Relaxed structures: Im-3m Li(100) on Fm-3m Co(100)

1 cell of Li(100) on 2 of Co(100), with [010] along [001]; the film is strained by +0.8% and +0.8% in the plane and −1.2% along its normal. The learned potential PET-MAD placed the film on the substrate, for up to three pairs of terminations. DFT then relaxed up to 6 Å on each side of the interface, with the rest of the substrate held and the rest of the film rigid, and the same atoms of each slab alone.

The interface (Co14Li7), relaxed in r2SCAN+rVV10:
21
Lattice="2.4765 2.4765 0 -2.4765 2.4765 0 0 0 34.56" pbc="T T F"
Co 0 0 6.728
Co 0 2.477 6.728
Co -1.238 1.238 8.48
Co 1.238 1.238 8.48
Co 0 0 10.231
Co 0 2.477 10.231
Co -1.238 1.238 11.982
Co 1.238 1.238 11.982
Co 0 0 13.723
Co 0 2.477 13.722
Co -1.238 1.239 15.452
Co 1.238 1.239 15.452
Co 0 2.478 17.142
Co 0 0 17.174
Li -1.236 1.238 19.1
Li 1.237 1.239 19.095
Li 0.006 4.934 21.372
Li 0.005 2.457 22.802
Li 0.003 4.936 24.467
Li 0.002 2.464 26.116
Li -0.002 4.942 27.943

The strained slab of Im-3m Li(100) alone (Li7), relaxed in r2SCAN+rVV10:
7
Lattice="2.4765 2.4765 0 -2.4765 2.4765 0 0 0 24" pbc="T T F"
Li 0.004 4.933 6.71
Li 0.005 2.455 8.585
Li 0.006 4.93 10.349
Li 0.007 2.451 12.002
Li 0.005 4.93 13.667
Li 0.004 2.459 15.315
Li 0 4.937 17.142
